Relaxed surfaces of PdSc2Te2 (P-3m1)

Miller indices refer to the conventional cell with roughly a = 4.0 Å, c = 9.6 Å. A slab's termination, or an adsorbate's site, needn't be the most stable one. Unless it was free, the lattice is the bulk crystal's, which may come from another functional.

A (0001) slab (1 Pd, 2 Sc and 2 Te atoms), relaxed in RPBE:
5
Lattice="4.1315 0 0 -2.0658 3.578 0 0 0 20.9994" pbc="T T F"
Te 0 2.385 7.297
Sc 2.066 1.193 8.861
Pd 0 0 10.5
Sc 0 2.385 12.138
Te 2.066 1.193 13.703

A (0001) slab with H added as an adsorbate (1 H, 3 Pd, 6 Sc and 6 Te atoms), relaxed in RPBE with the first 9 atoms held:
16
Lattice="0 7.1561 0 -6.1973 3.578 0 0 0 20.9994" pbc="T T F"
Te -4.132 2.385 6.047
Te 0 2.385 6.047
Te -2.066 5.963 6.047
Sc -2.066 1.193 7.611
Sc -4.132 4.771 7.611
Sc 0 4.771 7.611
Pd 0 0 9.25
Pd -2.066 3.578 9.25
Pd -4.132 7.156 9.25
Sc -4.339 2.505 10.867
Sc -2.066 5.726 10.863
Sc -5.992 6.082 10.863
Te -2.066 1.193 12.208
Te -4.133 4.772 12.614
Te -0.002 4.771 12.614
H -2.06 1.189 13.899

A (0001) slab with H added as an adsorbate (1 H, 3 Pd, 6 Sc and 6 Te atoms), relaxed in RPBE with the first 9 atoms held:
16
Lattice="0 7.1561 0 -6.1973 3.578 0 0 0 20.9994" pbc="T T F"
Te -4.132 2.385 6.047
Te 0 2.385 6.047
Te -2.066 5.963 6.047
Sc -2.066 1.193 7.611
Sc -4.132 4.771 7.611
Sc 0 4.771 7.611
Pd 0 0 9.25
Pd -2.066 3.578 9.25
Pd -4.132 7.156 9.25
Sc 0 2.156 10.684
Sc -3.865 2.511 10.797
Sc -2.333 6.089 10.797
Te 0 4.792 11.803
H 0 1.26 12.668
Te -4.184 4.737 12.705
Te -2.013 8.315 12.705

A (0001) slab with H added as an adsorbate (1 H, 3 Pd, 6 Sc and 6 Te atoms), relaxed in RPBE with the first 9 atoms held:
16
Lattice="0 7.1561 0 -6.1973 3.578 0 0 0 20.9994" pbc="T T F"
Te -4.132 2.385 6.047
Te 0 2.385 6.047
Te -2.066 5.963 6.047
Sc -2.066 1.193 7.611
Sc -4.132 4.771 7.611
Sc 0 4.771 7.611
Pd 0 0 9.25
Pd -2.066 3.578 9.25
Pd -4.132 7.156 9.25
Sc -0.051 2.399 10.75
Sc -2.07 6.03 10.828
Sc -4.121 9.509 10.839
Te -0.021 4.754 12.422
Te -2.037 1.216 12.491
Te -3.873 4.622 12.768
H -5.457 5.311 12.761

A (0001) slab with H added as an adsorbate (1 H, 3 Pd, 6 Sc and 6 Te atoms), relaxed in RPBE with the first 9 atoms held:
16
Lattice="0 7.1561 0 -6.1973 3.578 0 0 0 20.9994" pbc="T T F"
Te -4.132 2.385 6.047
Te 0 2.385 6.047
Te -2.066 5.963 6.047
Sc -2.066 1.193 7.611
Sc -4.132 4.771 7.611
Sc 0 4.771 7.611
Pd 0 0 9.25
Pd -2.066 3.578 9.25
Pd -4.132 7.156 9.25
H -1.595 0.921 9.626
Sc -3.833 2.213 10.723
Sc -0.303 2.245 10.789
Sc -2.096 6.296 10.789
Te -4.161 4.748 11.96
Te -6.193 8.385 11.96
Te -2.09 1.207 12.786

A (0001) slab with O2H added as an adsorbate (1 H, 2 O, 3 Pd, 6 Sc and 6 Te atoms), relaxed in RPBE with the first 9 atoms held:
18
Lattice="0 7.1561 0 -6.1973 3.578 0 0 0 20.9994" pbc="T T F"
Te -4.132 2.385 6.047
Te 0 2.385 6.047
Te -2.066 5.963 6.047
Sc -2.066 1.193 7.611
Sc -4.132 4.771 7.611
Sc 0 4.771 7.611
Pd 0 0 9.25
Pd -2.066 3.578 9.25
Pd -4.132 7.156 9.25
Sc -4.384 2.548 10.871
Sc -2.063 5.677 10.854
Sc -5.943 6.123 10.874
Te -2.065 8.339 11.958
Te -4.126 4.789 12.637
Te -0.001 4.787 12.631
O -2.05 8.056 14.109
O -1.931 2.123 14.861
H -2.866 2.309 15.084

A (0001) slab (3 Pd, 6 Sc and 6 Te atoms), relaxed in RPBE with the first 9 atoms held:
15
Lattice="0 7.1561 0 -6.1973 3.578 0 0 0 20.9994" pbc="T T F"
Te -4.132 2.385 6.047
Te 0 2.385 6.047
Te -2.066 5.963 6.047
Sc -2.066 1.193 7.611
Sc -4.132 4.771 7.611
Sc 0 4.771 7.611
Pd 0 0 9.25
Pd -2.066 3.578 9.25
Pd -4.132 7.156 9.25
Sc -2.066 5.532 10.891
Sc -5.824 6.177 10.889
Sc -4.505 9.755 10.89
Te -2.066 1.192 11.222
Te -4.132 4.77 12.72
Te 0 4.769 12.72
